Relaxed structures: P-3m1 TiTe2(0001) on R-3m YOF(0001)

1 cell of TiTe2(0001) on 1 of YOF(0001), with [1-210] along [1-210]; the film is strained by +0.1% and +0.1% in the plane and +0.1% along its normal. The learned potential PET-MAD placed the film on the substrate, for up to three pairs of terminations. DFT then relaxed up to 6 Å on each side of the interface, with the rest of the substrate held and the rest of the film rigid, and the same atoms of each slab alone.

The interface (6 F, 6 O, 4 Te, 2 Ti and 6 Y atoms), relaxed in r2SCAN+rVV10:
24
Lattice="3.786 0 0 -1.893 3.2788 0 0 0 43.2" pbc="T T F"
F 1.896 1.097 6.556
Y 0 2.186 7.618
O 0.002 0 8.189
O 0.001 2.186 9.874
Y 3.785 0.001 10.437
F 1.893 1.093 11.496
F 0 0 12.853
Y 1.893 1.093 13.899
O 0 2.186 14.455
O 1.893 1.093 16.172
Y 0 2.186 16.727
F 0 0 17.774
F 0 2.186 19.136
Y 0 0 20.18
O 1.893 1.093 20.741
O 0.001 0 22.43
Y 1.894 1.093 22.991
F 0.001 2.186 24.042
Te 1.897 1.091 26.69
Ti 3.782 0.003 28.393
Te -0.008 2.191 30.084
Te 1.866 1.113 33.335
Ti 3.768 0.011 35.041
Te -0.024 2.206 36.755

The strained slab of P-3m1 TiTe2(0001) alone (4 Te and 2 Ti atoms), relaxed in r2SCAN+rVV10:
6
Lattice="3.786 0 0 -1.893 3.2788 0 0 0 23.04" pbc="T T F"
Te 1.899 1.095 6.49
Ti -0.006 0.01 8.2
Te -0.006 2.195 9.89
Te 1.886 1.107 13.097
Ti 0.002 0.005 14.802
Te -0.004 2.199 16.517
